Relaxed point defects in V5C2 (C2/c)

Each is one defect in a periodic cell, named by the atoms that it adds and removes. Nearby atoms may have rearranged, and its site needn't be the most stable one. Unless it was free, the lattice is the bulk crystal's, which may come from another functional.

One C vacancy (C23V60), relaxed in r2SCAN:
83
Lattice="4.9458 -7.4405 5.3037 1.3795 0 -10.5864 -2.759 14.881 21.1729" pbc="T T T"
V 1.241 0.443 -9.239
C 1.819 -1.047 -4.85
V 3.751 -1.938 -4.203
C 4.817 -3.51 -3.097
V 1.43 2.883 -3.075
V 4.76 -5.35 -2.229
C 1.475 1.033 -2.207
V 3.382 -2.991 -1.561
V 0.18 4.533 -1.312
V 2.58 -0.535 -1.09
V 1.087 2.049 -0.424
V 4.549 -4.539 0.429
C 1.142 -1.045 0.45
C 1.109 3.872 0.493
V 3.066 -1.959 1.1
V 5.453 -7.029 1.324
V -0.166 5.354 1.335
V 2.285 0.508 1.491
C 4.164 -3.524 2.213
V 0.712 2.789 2.264
V 4.21 -5.38 3.074
V 4.223 -0.425 3.075
C 0.779 5.991 3.102
V 2.749 1.917 3.75
V 2.711 -3.025 3.755
V -0.512 9.503 3.972
V 1.915 -0.591 4.179
V 1.877 4.397 4.188
V 0.351 2.043 4.805
C 3.844 -1.45 4.859
V 0.399 7.01 4.88
V 3.858 -4.545 5.723
V 3.876 0.404 5.724
C 0.428 3.88 5.716
C 0.451 8.868 5.748
V 2.36 3.014 6.376
V -0.846 5.364 6.62
V 1.542 0.543 6.808
V 1.555 5.491 6.855
C 3.466 1.441 7.495
V 0.078 7.858 7.535
V 3.506 -0.41 8.366
C 0.114 5.994 8.398
C 0.084 10.965 8.393
V 2.021 1.941 9.034
V 2.055 6.906 9.042
V 4.409 -2.898 9.261
V 1.2 4.42 9.517
C 3.132 -1.448 10.145
C 3.126 3.512 10.15
V -0.278 7.014 10.176
V -0.295 11.99 10.175
V 3.184 0.399 11.013
V 3.162 5.37 11.011
C -0.264 8.873 11.05
V 1.668 2.994 11.709
V 1.675 7.979 11.697
V 4.074 2.887 11.923
V 0.853 5.477 12.156
V 0.85 10.462 12.163
C 2.815 1.418 12.79
C 2.785 6.394 12.791
V -0.647 7.848 12.821
V -0.638 12.852 12.826
V 2.829 4.542 13.665
C -0.605 10.97 13.681
V 1.33 6.895 14.322
V 3.724 2.066 14.571
V -1.868 14.5 14.562
V 0.514 9.373 14.789
C 2.431 3.532 15.444
C 2.456 8.477 15.441
V -0.993 11.973 15.466
V 2.483 5.391 16.303
V 1.017 7.959 16.95
V 3.387 2.897 17.215
V 0.143 10.467 17.419
C 2.097 6.405 18.084
V -1.341 12.822 18.103
V 2.142 4.55 18.957
V -0.206 9.406 20.133
C 1.745 8.501 20.726
V 2.357 7.022 25.15
